Relaxed structures: Fm-3m Al(110) on Fm-3m Co2MnAl(110)

6 cells of Al(110) on 3 of Co2MnAl(110), with [1-11] along [1-1-2]; the film is strained by +0.4% and +0.4% in the plane and −0.1% along its normal. The learned potential PET-MAD placed the film on the substrate, for up to three pairs of terminations. DFT then relaxed up to 6 Å on each side of the interface, with the rest of the substrate held and the rest of the film rigid, and the same atoms of each slab alone.

The interface (Al72Co36Mn18), relaxed in r2SCAN+rVV10:
126
Lattice="3.992 5.6456 0 -7.984 5.6456 0 0 0 38.4" pbc="T T F"
Co 0 1.411 7.608
Mn -1.996 2.823 7.608
Mn 1.996 2.823 7.608
Co -3.992 4.234 7.608
Co 0 4.234 7.608
Al -5.988 5.646 7.608
Al -1.996 5.646 7.608
Al 1.996 5.646 7.608
Co -3.992 7.057 7.608
Co 0 7.057 7.608
Mn -1.996 8.468 7.608
Co -3.992 9.88 7.608
Mn 0 0 9.604
Co -1.996 1.411 9.604
Al -3.992 2.823 9.604
Al 0 2.823 9.604
Co -5.988 4.234 9.604
Co -1.996 4.234 9.604
Co 1.996 4.234 9.604
Mn -3.992 5.646 9.604
Mn 0 5.646 9.604
Co -5.988 7.057 9.604
Co -1.996 7.057 9.604
Al -3.992 8.468 9.604
Co 0 1.411 11.6
Mn -1.996 2.823 11.6
Mn 1.996 2.823 11.6
Co -3.992 4.234 11.6
Co 0 4.234 11.6
Al -5.988 5.646 11.6
Al -1.996 5.646 11.6
Al 1.996 5.646 11.6
Co -3.992 7.057 11.6
Co 0 7.057 11.6
Mn -1.996 8.468 11.6
Co -3.992 9.88 11.6
Al 0.002 2.821 13.596
Co -5.988 4.241 13.596
Co -1.994 4.242 13.605
Co 1.993 4.244 13.617
Mn -3.99 5.643 13.576
Mn 0.001 5.647 13.59
Mn 3.989 5.645 13.586
Co -5.988 7.048 13.612
Co -1.998 7.048 13.598
Co 1.998 7.052 13.618
Al -3.998 8.474 13.583
Al 0.004 8.463 13.58
Co -0.005 1.382 15.589
Mn -1.992 2.832 15.612
Mn 1.991 2.817 15.629
Co -3.985 4.236 15.564
Co -0.002 4.255 15.594
Al -5.988 5.629 15.615
Al -1.981 5.643 15.619
Al 1.988 5.641 15.643
Co -3.984 7.036 15.556
Co 0.002 7.06 15.595
Mn -1.994 8.473 15.563
Co -3.996 9.893 15.585
Al 0.058 2.817 17.46
Al -3.963 2.873 17.534
Mn -3.905 5.64 17.491
Al -4.073 8.434 17.453
Mn 3.97 5.63 17.594
Mn -0.054 5.66 17.565
Co -1.985 7.205 17.635
Co -2.005 1.451 17.669
Co -2.02 9.792 17.684
Co -1.947 4.178 17.809
Co -5.969 6.932 17.756
Co 1.965 4.278 17.87
Al -0.686 1.631 19.642
Al -4.892 4.965 19.637
Al -2.164 5.862 19.557
Al 0.646 6.806 19.652
Al -5.952 8.328 19.669
Al -3.432 9.644 19.674
Al -0.085 4.26 19.942
Al -2.663 3.483 20.829
Al -1.377 8.149 20.896
Al 2.438 5.112 20.971
Al -6.755 6.203 21.147
Al -4.008 7.183 21.05
Al -0.749 2.036 22.331
Al -1.994 5.718 22.327
Al 0.597 6.668 22.349
Al 1.911 2.898 22.416
Al -4.68 4.796 22.367
Al -3.398 9.5 22.407
Al -2.714 3.391 23.731
Al -0.053 4.33 23.734
Al -1.376 8.086 23.736
Al 2.597 5.283 23.758
Al -6.719 6.202 23.822
Al -4.034 7.139 23.772
Al -0.718 1.972 25.189
Al 1.944 2.913 25.189
Al -4.71 4.795 25.189
Al -2.049 5.736 25.189
Al 0.613 6.677 25.189
Al -3.379 9.5 25.189
Al -2.714 3.382 26.624
Al -0.053 4.323 26.624
Al 2.609 5.264 26.624
Al -6.706 6.205 26.624
Al -4.045 7.146 26.624
Al -1.383 8.086 26.624
Al -0.718 1.97 27.991
Al 1.943 2.911 27.991
Al -4.71 4.793 27.991
Al -2.049 5.734 27.991
Al 0.612 6.675 27.991
Al -3.38 9.497 27.991
Al -2.72 3.379 29.457
Al -0.058 4.32 29.457
Al 2.603 5.261 29.457
Al -6.712 6.202 29.457
Al -4.05 7.143 29.457
Al -1.389 8.084 29.457
Al -0.722 1.966 30.766
Al 1.939 2.907 30.766
Al -4.714 4.789 30.766
Al -2.053 5.729 30.766
Al 0.608 6.67 30.766
Al -3.384 9.493 30.766

The strained slab of Fm-3m Al(110) alone (Al54), relaxed in r2SCAN+rVV10:
54
Lattice="3.992 5.6456 0 -7.984 5.6456 0 0 0 25.6" pbc="T T F"
Al -0.678 1.983 7.167
Al 1.983 2.924 7.167
Al -4.67 4.805 7.167
Al -2.009 5.746 7.167
Al 0.652 6.687 7.167
Al -3.34 9.51 7.167
Al -2.675 3.394 8.533
Al -0.013 4.335 8.533
Al 2.648 5.276 8.533
Al -6.667 6.217 8.533
Al -4.005 7.158 8.533
Al -1.344 8.099 8.533
Al -0.679 1.983 9.953
Al 1.982 2.924 9.953
Al -4.671 4.806 9.953
Al -2.01 5.747 9.953
Al 0.652 6.688 9.953
Al -3.34 9.51 9.953
Al -2.675 3.395 11.343
Al -0.014 4.336 11.343
Al 2.647 5.276 11.343
Al -6.668 6.218 11.343
Al -4.006 7.158 11.343
Al -1.345 8.099 11.343
Al -0.68 1.983 12.794
Al 1.982 2.924 12.794
Al -4.672 4.806 12.794
Al -2.01 5.747 12.794
Al 0.651 6.688 12.794
Al -3.341 9.511 12.794
Al -2.676 3.393 14.229
Al -0.015 4.334 14.229
Al 2.647 5.275 14.229
Al -6.668 6.216 14.229
Al -4.007 7.157 14.229
Al -1.345 8.098 14.229
Al -0.68 1.981 15.596
Al 1.981 2.922 15.596
Al -4.672 4.804 15.596
Al -2.011 5.745 15.596
Al 0.65 6.686 15.596
Al -3.342 9.508 15.596
Al -2.681 3.39 17.061
Al -0.02 4.331 17.061
Al 2.641 5.272 17.061
Al -6.673 6.213 17.061
Al -4.012 7.154 17.061
Al -1.351 8.095 17.061
Al -0.684 1.977 18.37
Al 1.977 2.918 18.37
Al -4.676 4.8 18.37
Al -2.015 5.74 18.37
Al 0.647 6.681 18.37
Al -3.345 9.504 18.37
